Relaxed structures: Pm-3m PbTiO3(100) on P63/mmc WSe2(0001)

3 cells of PbTiO3(100) on 5 of WSe2(0001), with [011] along [1-100]; the film is strained by +2.8% and −1.1% in the plane and +0.2% along its normal. The learned potential PET-MAD placed the film on the substrate, for up to three pairs of terminations. DFT then relaxed up to 6 Å on each side of the interface, with the rest of the substrate held and the rest of the film rigid, and the same atoms of each slab alone.

The interface (45 O, 15 Pb, 40 Se, 15 Ti and 20 W atoms), relaxed in r2SCAN+rVV10:
135
Lattice="0 5.7146 0 -8.2483 -2.8573 0 0 0 57.6" pbc="T T F"
Se -6.592 -1.912 7.045
Se -8.242 0.946 7.045
Se -4.942 0.946 7.045
Se -1.643 0.946 7.045
Se -3.293 3.803 7.045
W -8.245 -0.959 8.709
W -4.945 -0.959 8.709
W -6.595 1.898 8.709
W -3.296 1.898 8.709
W -1.646 4.755 8.709
Se -6.595 -1.912 10.369
Se -8.245 0.945 10.369
Se -4.945 0.945 10.369
Se -1.646 0.945 10.369
Se -3.296 3.802 10.369
Se -4.949 -0.952 13.685
Se -6.599 1.905 13.685
Se -3.299 1.905 13.685
Se 0 1.905 13.685
Se -1.65 4.762 13.685
W -6.599 -1.905 15.351
W -4.949 0.952 15.351
W -1.65 0.952 15.351
W -3.299 3.81 15.351
W 0 3.81 15.351
Se -4.949 -0.952 17.017
Se -6.599 1.905 17.017
Se -3.299 1.905 17.017
Se 0 1.905 17.017
Se -1.65 4.762 17.017
Se -6.599 -1.905 20.227
Se -4.949 0.952 20.227
Se -1.65 0.952 20.227
Se -3.299 3.81 20.227
Se 0 3.81 20.227
W -4.949 -0.952 21.893
W -6.599 1.905 21.893
W -3.299 1.905 21.893
W 0 1.905 21.893
W -1.65 4.762 21.893
Se -6.599 -1.905 23.559
Se -4.949 0.952 23.559
Se -1.65 0.952 23.559
Se -3.299 3.81 23.559
Se 0 3.81 23.559
Se -6.589 -0.037 26.86
Se -3.295 -0.026 26.89
Se -4.939 2.821 26.884
Se -1.651 2.819 26.88
Se 0 5.678 26.857
W -8.232 -0.993 28.527
W -4.954 -0.984 28.542
W -6.609 1.865 28.528
W -1.633 4.729 28.538
W -3.294 1.873 28.562
Se -6.593 -0.03 30.204
Se -3.29 -0.047 30.205
Se -8.246 2.826 30.206
Se -4.977 2.824 30.201
Se -1.615 2.827 30.2
O -7.33 -1.481 33.012
O -4.579 -1.444 33.049
O -7.335 1.382 33.017
O -4.588 1.392 33.029
O -1.822 1.387 33.023
Ti -3.208 0.202 33.132
Ti -5.931 3.056 33.138
Ti -0.477 3.053 33.143
O -1.831 4.271 33.051
Pb -5.958 0.264 34.823
Pb -0.453 0.256 34.81
Pb -3.207 3.148 34.904
O -3.206 -0.036 34.973
O -5.955 2.814 34.962
O -0.456 2.812 34.962
O -7.346 -1.457 36.945
O -4.564 -1.465 36.934
O -7.315 1.4 36.942
O -4.598 1.401 36.944
O -1.814 1.402 36.945
O -1.848 4.249 36.935
Ti -3.204 0.224 36.956
Ti -5.962 3.072 36.961
Ti -0.45 3.07 36.962
O -3.207 -0.053 38.882
Pb -5.952 0.338 38.913
Pb -0.453 0.338 38.913
O -5.956 2.804 38.882
O -0.457 2.804 38.882
Pb -3.202 3.196 38.913
O -7.35 -1.451 40.846
O -4.565 -1.448 40.848
O -7.314 1.409 40.848
O -4.6 1.406 40.846
O -1.815 1.409 40.848
O -1.851 4.263 40.846
Ti -3.206 0.205 40.873
Ti -5.955 3.062 40.873
Ti -0.456 3.062 40.873
O -3.207 -0.053 42.819
Pb -5.952 0.338 42.849
Pb -0.453 0.338 42.849
O -5.956 2.804 42.819
O -0.457 2.804 42.819
Pb -3.202 3.196 42.849
O -7.35 -1.451 44.782
O -4.565 -1.448 44.784
Ti -3.206 0.205 44.81
O -7.314 1.409 44.784
O -4.6 1.406 44.782
O -1.815 1.409 44.784
Ti -5.955 3.062 44.81
Ti -0.456 3.062 44.81
O -1.851 4.263 44.782
O -3.211 -0.071 46.744
Pb -5.947 0.387 46.723
Pb -0.448 0.387 46.723
O -5.96 2.786 46.744
O -0.462 2.786 46.744
Pb -3.197 3.244 46.723
O -7.386 -1.476 48.745
O -4.529 -1.476 48.742
O -7.279 1.381 48.742
O -4.637 1.381 48.745
O -1.78 1.381 48.742
O -1.887 4.239 48.745
Ti -3.201 0.213 48.774
Ti -5.951 3.071 48.774
Ti -0.452 3.071 48.774
O -3.215 -0.057 50.628
Pb -5.937 0.543 50.597
Pb -0.438 0.543 50.597
O -5.964 2.8 50.628
O -0.465 2.8 50.628
Pb -3.188 3.4 50.597

The strained slab of Pm-3m PbTiO3(100) alone (45 O, 15 Pb and 15 Ti atoms), relaxed in r2SCAN+rVV10:
75
Lattice="0 5.7146 0 -8.2483 -2.8573 0 0 0 30.72" pbc="T T F"
O -7.329 -1.497 6.556
O -4.574 -1.497 6.555
O -7.324 1.36 6.554
O -4.58 1.36 6.556
O -1.825 1.36 6.554
O -1.831 4.217 6.556
Ti -3.202 0.169 6.686
Ti -5.951 3.027 6.686
Ti -0.452 3.027 6.686
Pb -5.95 0.25 8.37
Pb -0.452 0.25 8.37
Pb -3.201 3.107 8.37
O -3.203 -0.061 8.506
O -5.952 2.796 8.506
O -0.453 2.796 8.506
O -7.345 -1.483 10.486
O -4.561 -1.482 10.485
Ti -3.202 0.195 10.507
O -7.31 1.375 10.485
O -4.596 1.374 10.486
O -1.811 1.375 10.485
Ti -5.951 3.053 10.507
Ti -0.452 3.053 10.507
O -1.846 4.231 10.486
O -3.203 -0.074 12.426
O -5.953 2.784 12.426
O -0.454 2.783 12.426
Pb -5.949 0.318 12.457
Pb -0.45 0.318 12.457
Pb -3.199 3.175 12.457
O -7.346 -1.472 14.39
O -4.561 -1.468 14.392
Ti -3.203 0.184 14.417
O -7.311 1.389 14.392
O -4.597 1.385 14.39
O -1.812 1.389 14.392
Ti -5.952 3.041 14.417
Ti -0.453 3.041 14.417
O -1.848 4.242 14.39
O -3.203 -0.074 16.363
Pb -5.949 0.318 16.394
Pb -0.45 0.318 16.394
O -5.953 2.784 16.363
O -0.454 2.783 16.363
Pb -3.199 3.175 16.394
O -7.346 -1.472 18.327
O -4.561 -1.468 18.328
O -7.311 1.389 18.328
O -4.597 1.385 18.327
O -1.812 1.389 18.328
O -1.848 4.242 18.327
Ti -3.203 0.184 18.354
Ti -5.952 3.041 18.354
Ti -0.453 3.041 18.354
O -3.208 -0.092 20.288
Pb -5.944 0.366 20.268
Pb -0.445 0.367 20.268
O -5.957 2.766 20.288
O -0.459 2.765 20.288
Pb -3.194 3.224 20.268
O -7.383 -1.497 22.29
O -4.526 -1.497 22.286
Ti -3.198 0.193 22.318
O -7.276 1.361 22.286
O -4.634 1.361 22.29
O -1.777 1.36 22.286
Ti -5.948 3.05 22.318
Ti -0.449 3.05 22.318
O -1.884 4.218 22.29
Pb -5.934 0.522 24.141
Pb -0.435 0.522 24.141
Pb -3.185 3.38 24.141
O -3.212 -0.078 24.172
O -5.961 2.78 24.172
O -0.462 2.78 24.172

The interface (45 O, 15 Pb, 40 Se, 15 Ti and 20 W atoms), relaxed in r2SCAN+rVV10:
135
Lattice="0 5.7146 0 -8.2483 -2.8573 0 0 0 57.6" pbc="T T F"
Se -6.592 -1.912 6.826
Se -8.242 0.946 6.826
Se -4.942 0.946 6.826
Se -1.643 0.946 6.826
Se -3.293 3.803 6.826
W -8.245 -0.959 8.489
W -4.945 -0.959 8.489
W -6.595 1.898 8.489
W -3.296 1.898 8.489
W -1.646 4.755 8.489
Se -6.595 -1.912 10.15
Se -8.245 0.945 10.15
Se -4.945 0.945 10.15
Se -1.646 0.945 10.15
Se -3.296 3.802 10.15
Se -4.949 -0.952 13.466
Se -6.599 1.905 13.466
Se -3.299 1.905 13.466
Se 0 1.905 13.466
Se -1.65 4.762 13.466
W -6.599 -1.905 15.132
W -4.949 0.952 15.132
W -1.65 0.952 15.132
W -3.299 3.81 15.132
W 0 3.81 15.132
Se -4.949 -0.952 16.798
Se -6.599 1.905 16.798
Se -3.299 1.905 16.798
Se 0 1.905 16.798
Se -1.65 4.762 16.798
Se -6.599 -1.905 20.008
Se -4.949 0.952 20.008
Se -1.65 0.952 20.008
Se -3.299 3.81 20.008
Se 0 3.81 20.008
W -4.949 -0.952 21.674
W -6.599 1.905 21.674
W -3.299 1.905 21.674
W 0 1.905 21.674
W -1.65 4.762 21.674
Se -6.599 -1.905 23.34
Se -4.949 0.952 23.34
Se -1.65 0.952 23.34
Se -3.299 3.81 23.34
Se 0 3.81 23.34
Se -8.24 -0.897 26.62
Se -4.948 -0.897 26.623
Se -6.593 1.96 26.624
Se -3.299 1.96 26.62
Se -1.645 4.816 26.62
W -6.595 -1.85 28.292
W -8.241 1.008 28.288
W -4.945 1.007 28.291
W -1.645 1.011 28.282
W -3.299 3.866 28.286
Se -3.288 1.963 29.95
Se -1.648 4.825 29.939
Se -4.945 -0.9 29.961
Se -6.594 1.957 29.961
Se -0.002 1.961 29.954
Pb -6.996 -1.844 33.185
O -7.002 0.424 33.161
O -1.504 0.406 33.163
Pb -4.245 1.004 33.191
O -4.247 3.276 33.162
Pb -1.498 3.842 33.204
O -5.674 -0.991 35.043
Ti -6.996 0.692 35.025
Ti -1.498 0.684 35.021
O -5.576 1.868 35.047
O -2.925 1.86 35.043
O -0.076 1.862 35.04
Ti -4.251 3.547 35.024
O -2.826 4.718 35.052
O -0.175 4.72 35.053
O -6.999 0.41 37.045
O -1.5 0.412 37.047
O -4.25 3.268 37.046
Pb -6.999 -2.003 37.06
Pb -4.246 0.854 37.061
Pb -1.499 3.711 37.062
O -5.644 -0.975 38.973
O -2.858 -0.971 38.975
Ti -6.998 0.681 39.001
Ti -1.5 0.681 39.001
O -5.608 1.886 38.975
O -2.894 1.883 38.973
O -0.109 1.886 38.975
Ti -4.249 3.539 39.001
O -0.145 4.74 38.973
O -6.999 0.424 40.946
O -1.5 0.424 40.946
O -4.25 3.281 40.946
Pb -6.995 -2.042 40.977
Pb -4.246 0.815 40.977
Pb -1.496 3.672 40.977
O -5.644 -0.975 42.91
O -2.858 -0.971 42.912
Ti -6.998 0.681 42.937
Ti -1.5 0.681 42.937
O -5.608 1.886 42.912
O -2.894 1.883 42.91
O -0.109 1.886 42.912
Ti -4.249 3.539 42.937
O -0.145 4.74 42.91
Pb -6.995 -2.042 44.914
O -6.999 0.424 44.883
O -1.5 0.424 44.883
Pb -4.246 0.815 44.914
O -4.25 3.281 44.883
Pb -1.496 3.672 44.914
O -5.64 -0.981 46.825
O -2.857 -0.979 46.826
Ti -6.998 0.692 46.814
Ti -1.5 0.692 46.814
O -5.607 1.878 46.826
O -2.891 1.876 46.825
O -0.108 1.878 46.826
Ti -4.249 3.549 46.814
O -0.142 4.734 46.825
O -6.997 0.444 48.807
O -1.498 0.444 48.807
O -4.247 3.302 48.807
Pb -6.996 -2.084 48.951
Pb -4.247 0.773 48.951
Pb -1.498 3.631 48.951
Ti -6.998 0.686 50.632
Ti -1.5 0.686 50.632
Ti -4.249 3.544 50.632
O -5.624 -0.981 50.769
O -2.87 -0.979 50.77
O -5.62 1.879 50.77
O -2.875 1.877 50.769
O -0.121 1.879 50.77
O -0.125 4.734 50.769

The strained slab of Pm-3m PbTiO3(100) alone (45 O, 15 Pb and 15 Ti atoms), relaxed in r2SCAN+rVV10:
75
Lattice="0 5.7146 0 -8.2483 -2.8573 0 0 0 30.72" pbc="T T F"
Pb -6.998 -1.834 6.579
O -7 0.424 6.556
O -1.501 0.424 6.556
Pb -4.248 1.023 6.579
O -4.25 3.281 6.556
Pb -1.499 3.881 6.579
O -5.678 -0.997 8.435
Ti -6.998 0.692 8.415
Ti -1.5 0.692 8.415
O -5.572 1.861 8.434
O -2.929 1.861 8.435
O -0.074 1.861 8.434
Ti -4.249 3.549 8.415
O -2.823 4.719 8.434
O -0.179 4.718 8.435
O -7 0.415 10.438
O -1.501 0.415 10.438
O -4.251 3.272 10.438
Pb -6.996 -1.998 10.456
Pb -4.247 0.859 10.456
Pb -1.498 3.716 10.456
O -5.644 -0.97 12.366
O -2.859 -0.966 12.368
Ti -6.999 0.686 12.393
Ti -1.5 0.686 12.393
O -5.608 1.891 12.368
O -2.894 1.888 12.366
O -0.109 1.891 12.368
Ti -4.249 3.544 12.393
O -0.145 4.745 12.366
O -7 0.429 14.339
O -1.501 0.429 14.339
O -4.25 3.286 14.339
Pb -6.996 -2.037 14.37
Pb -4.246 0.82 14.37
Pb -1.497 3.678 14.37
O -5.644 -0.97 16.302
O -2.859 -0.966 16.304
Ti -6.999 0.686 16.33
Ti -1.5 0.686 16.33
O -5.608 1.891 16.304
O -2.894 1.888 16.302
O -0.109 1.891 16.304
Ti -4.249 3.544 16.33
O -0.145 4.745 16.302
Pb -6.996 -2.037 18.306
O -7 0.429 18.276
O -1.501 0.429 18.276
Pb -4.246 0.82 18.306
O -4.25 3.286 18.276
Pb -1.497 3.678 18.306
O -5.641 -0.976 20.218
O -2.857 -0.974 20.219
Ti -6.999 0.697 20.207
Ti -1.5 0.697 20.207
O -5.607 1.883 20.219
O -2.891 1.882 20.218
O -0.108 1.883 20.219
Ti -4.249 3.554 20.207
O -0.142 4.739 20.218
O -6.997 0.45 22.2
O -1.498 0.45 22.2
O -4.248 3.307 22.2
Pb -6.997 -2.079 22.343
Pb -4.247 0.779 22.343
Pb -1.498 3.636 22.343
Ti -6.999 0.691 24.025
Ti -1.5 0.691 24.025
Ti -4.249 3.549 24.025
O -5.624 -0.975 24.162
O -2.87 -0.973 24.163
O -5.62 1.884 24.163
O -2.875 1.882 24.162
O -0.121 1.884 24.163
O -0.126 4.739 24.162
